Relaxed surfaces of Ti3Mo2Tc2 (R-3m)

Miller indices refer to the conventional cell with roughly a = 4.4 Å, c = 19.0 Å. A slab's termination, or an adsorbate's site, needn't be the most stable one. Unless it was free, the lattice is the bulk crystal's, which may come from another functional.

A (11-20) slab (10 Mo, 10 Tc and 15 Ti atoms), relaxed in r2SCAN:
35
Lattice="6.9541 0 0 -2.7231 7.0281 0 0 0 23.4032" pbc="T T F"
Mo 2.77 1.052 7.408
Tc 5.096 1.991 7.431
Ti 0.663 2.985 7.387
Ti 3.568 4.043 7.387
Tc -0.865 5.037 7.431
Mo 1.461 5.976 7.408
Ti 0 0 7.47
Ti 4.832 0.522 9.532
Tc 0.426 1.517 9.506
Mo 2.943 2.478 9.507
Mo 1.288 4.55 9.507
Tc 3.805 5.511 9.506
Ti -0.601 6.506 9.532
Ti -1.362 3.514 9.561
Ti 0 0 11.702
Mo 2.666 1.044 11.702
Tc 5.158 1.996 11.702
Ti 0.739 2.977 11.702
Ti 3.492 4.051 11.702
Tc -0.927 5.033 11.702
Mo 1.565 5.984 11.702
Ti -1.362 3.514 13.843
Ti 4.832 0.522 13.871
Tc 0.426 1.517 13.897
Mo 2.943 2.478 13.896
Mo 1.288 4.55 13.896
Tc 3.805 5.511 13.897
Ti -0.601 6.506 13.871
Ti 0 0 15.933
Mo 2.77 1.052 15.995
Tc 5.096 1.991 15.972
Ti 0.663 2.985 16.016
Ti 3.568 4.043 16.016
Tc -0.865 5.037 15.972
Mo 1.461 5.976 15.995

A (10-17) slab (10 Mo, 10 Tc and 15 Ti atoms), relaxed in r2SCAN:
35
Lattice="4.3516 0 0 -2.1758 10.9257 0 0 0 23.801" pbc="T T F"
Mo 0 1.679 7.435
Ti 0 4.792 7.41
Tc 2.176 6.289 7.526
Ti 0 7.877 7.531
Tc 2.176 9.458 7.484
Ti 0 10.904 7.527
Mo 2.176 3.075 7.561
Tc 2.176 1.556 9.639
Mo 2.176 4.706 9.607
Ti 2.176 7.838 9.609
Ti 0 3.047 9.73
Mo 0 6.169 9.721
Tc 0 9.339 9.683
Ti 2.176 10.909 9.662
Mo 0 7.762 11.838
Ti 0 10.895 11.825
Tc 0 1.456 11.926
Ti 2.176 3.033 11.901
Tc 0 4.61 11.875
Ti 2.176 6.097 11.976
Mo 2.176 9.23 11.963
Ti 0 3.02 14.071
Ti 0 6.083 14.139
Tc 2.176 7.652 14.118
Mo 2.176 10.823 14.08
Mo 2.176 1.36 14.194
Tc 2.176 4.51 14.162
Ti 0 9.154 14.192
Mo 2.176 2.991 16.24
Ti 2.176 6.087 16.274
Tc 0 7.534 16.317
Ti 2.176 9.115 16.27
Tc 0 10.703 16.275
Ti 0 1.274 16.391
Mo 0 4.387 16.366

A (01-12) slab (16 Mo, 16 Tc and 24 Ti atoms), relaxed in r2SCAN:
56
Lattice="6.9541 0 0 0 8.7032 0 0 0 28.7562" pbc="T T F"
Ti 0.113 0 7.581
Ti 5.057 2.252 7.981
Ti 5.057 6.451 7.981
Mo 2.796 0 8.45
Mo 2.735 4.352 8.505
Tc 0.462 2.083 8.882
Tc 0.462 6.621 8.882
Tc 5.201 0 9.318
Tc 5.144 4.352 9.346
Mo 2.994 2.183 9.793
Mo 2.994 6.52 9.793
Ti 0.751 4.352 10.289
Ti 0.782 0 10.366
Ti 5.609 2.181 10.906
Ti 5.609 6.522 10.906
Ti 3.512 0 11.382
Ti 3.482 4.352 11.385
Mo 1.318 2.176 11.908
Mo 1.318 6.528 11.908
Tc 6.031 0 12.392
Tc 6.038 4.352 12.379
Tc 3.795 2.173 12.858
Tc 3.795 6.53 12.858
Mo 1.57 0 13.343
Mo 1.57 4.352 13.323
Ti 6.324 2.177 13.858
Ti 6.324 6.527 13.858
Ti 4.228 0 14.379
Ti 4.234 4.352 14.377
Ti 2.138 2.175 14.899
Ti 2.138 6.528 14.899
Mo 6.892 0 15.433
Mo 6.892 4.352 15.413
Tc 4.667 2.179 15.898
Tc 4.667 6.524 15.898
Tc 2.425 0 16.377
Tc 2.431 4.352 16.365
Mo 0.19 2.176 16.848
Mo 0.19 6.527 16.848
Ti 4.98 0 17.371
Ti 4.95 4.352 17.374
Ti 2.853 2.171 17.851
Ti 2.853 6.533 17.851
Ti 0.726 4.352 18.39
Ti 0.756 0 18.467
Mo 5.468 2.169 18.963
Mo 5.468 6.535 18.963
Tc 3.318 0 19.41
Tc 3.261 4.352 19.438
Tc 1.046 2.269 19.875
Tc 1.046 6.434 19.875
Mo 5.727 0 20.251
Mo 5.666 4.352 20.306
Ti 3.405 2.1 20.776
Ti 3.405 6.604 20.776
Ti 1.395 4.352 21.176

A (0001) slab (4 Mo, 4 Tc and 6 Ti atoms), relaxed in r2SCAN with the first 6 atoms held:
14
Lattice="4.3516 0 0 -2.1758 3.7686 0 0 0 26.5635" pbc="T T F"
Ti 0 2.512 10.972
Tc 2.176 1.256 11.929
Ti 0 0 12.729
Mo 0 2.512 13.834
Mo 2.176 1.256 14.595
Ti 0 0 15.7
Mo 0 0 7.552
Mo 0 2.512 8.234
Ti 2.176 1.256 9.176
Tc 0 0 10.011
Tc 0 2.512 16.531
Ti 2.176 1.256 17.451
Tc 0 0 18.297
Ti 0 2.512 19.07

A (10-14) slab (8 Mo, 8 Tc and 12 Ti atoms), relaxed in r2SCAN with the first 10 atoms held:
28
Lattice="4.3516 0 0 0 8.2034 0 0 0 26.1126" pbc="T T F"
Tc 2.176 1.526 11.143
Ti 0 2.928 11.646
Mo 2.176 4.571 11.962
Mo 0 5.941 12.489
Ti 2.176 7.584 12.805
Tc 0 0.783 13.308
Ti 2.176 2.308 13.715
Tc 0 3.834 14.122
Ti 2.176 5.236 14.625
Mo 0 6.879 14.941
Tc 0 4.381 7.631
Ti 2.176 5.898 7.938
Tc 0 7.403 8.285
Ti 2.176 0.603 8.686
Mo 0 2.268 8.995
Mo 2.176 3.585 9.484
Ti 0 5.239 9.857
Tc 2.176 6.684 10.344
Ti 0 0.014 10.721
Mo 2.176 0.05 15.479
Ti 0 1.669 15.819
Tc 2.176 3.121 16.287
Ti 0 4.626 16.672
Tc 2.176 6.137 17.072
Ti 0 7.504 17.616
Mo 2.176 1.026 17.872
Mo 0 2.333 18.297
Ti 2.176 4.024 18.583

A (01-15) slab (8 Mo, 8 Tc and 12 Ti atoms), relaxed in r2SCAN:
28
Lattice="4.3516 0 0 2.1758 9.0276 0 0 0 25.0987" pbc="T T F"
Tc 2.176 1.037 7.551
Mo 4.352 3.306 7.953
Ti 2.176 5.48 8.216
Ti 4.352 7.732 8.548
Ti 4.352 0.725 8.805
Mo 2.176 2.927 9.221
Tc 4.352 5.161 9.557
Tc 2.176 7.379 9.99
Mo 2.176 0.591 10.514
Ti 4.352 2.804 10.884
Ti 2.176 4.942 11.201
Ti 4.352 7.079 11.512
Mo 4.352 0.272 11.924
Tc 2.176 2.508 12.351
Tc 4.352 4.76 12.748
Mo 2.176 6.997 13.174
Ti 2.176 0.189 13.587
Ti 4.352 2.327 13.898
Ti 2.176 4.464 14.215
Mo 4.352 6.677 14.585
Tc 2.176 8.917 15.108
Tc 2.176 2.107 15.542
Mo 4.352 4.342 15.878
Ti 2.176 6.544 16.294
Ti 4.352 8.564 16.55
Ti 4.352 1.789 16.883
Mo 2.176 3.962 17.146
Tc 4.352 6.231 17.548

A (1 0 -1 10) slab (12 Mo, 12 Tc and 18 Ti atoms), relaxed in r2SCAN with the first 17 atoms held:
42
Lattice="4.3516 0 0 0 14.1369 0 0 0 24.6657" pbc="T T F"
Mo 0 13.566 10.302
Mo 2.176 12.101 10.401
Ti 0 10.478 10.807
Tc 2.176 8.994 10.942
Ti 0 7.439 11.216
Tc 2.176 5.884 11.49
Ti 0 4.401 11.624
Mo 2.176 2.778 12.03
Mo 0 1.313 12.13
Ti 2.176 13.826 12.536
Tc 0 12.343 12.671
Ti 2.176 10.788 12.944
Tc 0 9.233 13.218
Ti 2.176 7.75 13.353
Mo 0 6.127 13.759
Mo 2.176 4.662 13.859
Ti 0 3.038 14.264
Ti 0 3.714 7.516
Tc 2.176 2.245 7.651
Ti 0 0.752 7.868
Tc 2.176 13.292 8.111
Ti 0 11.823 8.236
Mo 2.176 10.153 8.652
Mo 0 8.75 8.752
Ti 2.176 7.089 9.064
Tc 0 5.656 9.262
Ti 2.176 4.097 9.503
Tc 0 2.558 9.761
Ti 2.176 1.052 9.918
Tc 2.176 1.557 14.412
Ti 0 0.006 14.673
Tc 2.176 12.594 14.922
Ti 0 11.089 15.124
Mo 2.176 9.474 15.423
Mo 0 8.045 15.538
Ti 2.176 6.379 15.936
Tc 0 4.891 16.057
Ti 2.176 3.338 16.316
Tc 0 1.81 16.599
Ti 2.176 0.352 16.773
Mo 2.176 11.485 17.105
Mo 0 12.891 17.061

A (11-23) slab (10 Mo, 10 Tc and 15 Ti atoms), relaxed in r2SCAN with the first 13 atoms held:
35
Lattice="6.9541 0 0 1.3615 7.4132 0 0 0 24.6623" pbc="T T F"
Ti 7.684 6.252 10.53
Mo 1.307 3.592 10.882
Mo 1.562 0.99 11.124
Ti 3.501 5.743 11.476
Tc 3.793 3.135 11.73
Ti 4.231 0.5 12.034
Tc 6.031 5.278 12.339
Ti 6.323 2.67 12.593
Mo 6.9 0.01 12.945
Mo 1.562 4.822 13.187
Ti 2.139 2.162 13.538
Tc 3.793 6.967 13.793
Ti 4.231 4.332 14.097
Ti 4.984 5.446 7.543
Tc 5.237 2.887 7.815
Ti 5.671 0.29 8.055
Tc 7.402 5.095 8.289
Ti 0.695 2.5 8.441
Mo 2.715 7.153 8.846
Mo 2.906 4.602 9.043
Ti 3.494 1.942 9.4
Tc 5.158 6.712 9.652
Ti 5.581 4.051 10.022
Tc 6.038 1.448 10.283
Tc 4.654 1.7 14.409
Ti 6.363 6.5 14.64
Mo 6.888 3.858 15.025
Mo 7.143 1.223 15.268
Ti 2.115 5.974 15.609
Tc 2.439 3.334 15.83
Ti 2.909 0.746 16.081
Tc 4.727 5.49 16.4
Ti 4.831 2.963 16.63
Mo 5.581 0.158 16.953
Mo 7.039 5.168 17.131

A (02-21) slab (12 Mo, 12 Tc and 18 Ti atoms), relaxed in r2SCAN:
42
Lattice="4.3516 0 0 -2.1758 13.0294 0 0 0 25.6667" pbc="T T F"
Ti -0.001 11.293 7.412
Tc 2.175 0.719 7.808
Mo 2.175 3.267 8.017
Ti 2.175 6.293 8.316
Mo 2.175 9.28 8.496
Tc 2.175 11.83 8.665
Ti -0.001 1.48 8.953
Ti -0.001 4.383 9.216
Tc 0 7.161 9.455
Mo -0.001 9.87 9.69
Ti -0.001 12.676 10.072
Mo 2.175 2.456 10.289
Tc 2.175 5.162 10.51
Ti 2.175 7.874 10.783
Ti 2.175 10.788 11.096
Tc 0 0.455 11.382
Mo 0 3.126 11.645
Ti -0.001 5.986 11.879
Mo 0 8.829 12.184
Tc 0 11.459 12.46
Ti 2.176 1.124 12.724
Ti 2.176 4.119 12.942
Tc 2.176 6.814 13.207
Mo 2.176 9.443 13.482
Ti 2.176 12.287 13.787
Mo 0 2.117 14.022
Tc 0 4.788 14.285
Ti 0 7.485 14.571
Ti 0.001 10.399 14.884
Tc 2.176 0.081 15.157
Mo 2.176 2.787 15.378
Ti 2.176 5.597 15.594
Mo 2.176 8.403 15.977
Tc 2.176 11.111 16.212
Ti 0.001 0.86 16.451
Ti 0.001 3.763 16.714
Tc 0 6.442 17.002
Mo 0.001 8.993 17.171
Ti 0.001 11.979 17.35
Mo 2.177 1.976 17.649
Tc 2.177 4.524 17.858
Ti 2.177 6.98 18.255
